Ag3ScF2Cl4 (I4/mmm)

Ag3ScF2Cl4 was derived from Na3ScF2Br4 (I4/mmm; itself a randomly generated crystal) by replacing Br by Cl, then replacing Na by Ag.

How was it computed?
VASP relaxed the cell in r2SCAN, with PBE PAW potentials (F, Cl, Sc_sv, Ag), a 520 eV cutoff, Gaussian smearing of 0.02 eV. That geometry also served for the hybrid PBE0 (VASP). A copy was also relaxed with PBE (VASP).

Computing times, on virtual CPUs of a shared server
Method | k-points | One run
r2SCAN (VASP) | 4×4×4 | not given
r2SCAN (GPAW) | 4×4×4 | 5.6 min on 8 CPUs
PBE (VASP) | 4×4×4 | not given
rSCAN (Quantum ESPRESSO) | 4×4×4 | not given
PBE0 (VASP) | 2×2×2 | not given
One run is the wall time to compute the 10-atom cell from scratch, at fixed geometry with those k-points, plus any analysis of its bands, orbitals and charges, which differs between methods.

A machine-learned potential finds that this structure, once disturbed, distorts and gains at least 56 meV per atom. The PBE0 k-mesh misses a band edge, which was reached by a step of 0.14 eV along the r2SCAN bands.

Where are the atoms?
The crystal is tetragonal (I4/mmm). Its primitive cell in fractional coordinates:
a, b, c = 7.149, 7.149, 7.149 Å; α, β, γ = 108.59°, 108.59°, 111.26°
F 0.7566 0.7566 0
F 0.2434 0.2434 0
Ag 0.5 0.5 0
Ag 0.25 0.75 0.5
Ag 0.75 0.25 0.5
Sc 0 0 0
Cl 0.3014 0 0.3014
Cl 0 0.3014 0.3014
Cl 0.6986 0 0.6986
Cl 0 0.6986 0.6986

What does the calculation predict?
Method | Band gap (eV) | Formation energy (eV/atom) | Volume per atom (Å³) | Harmonic-mean electron mass (m_e)
r2SCAN | 3.03 | −1.598 | 28.10 | 0.595
PBE0 | 4.94 | n/a | n/a | n/a
PBE | 2.63 | −1.445 | 28.97 | 0.579

In r2SCAN the gap is indirect; the valence edge is mainly Ag d and Cl p; the conduction edge is mainly Ag s and Ag d.

What is known of its stability?
At 0 K, the machine-learned potential PET-MAD-S 1.6 finds it unstable, with imaginary vibration at the zone centre (down to 49i cm⁻¹).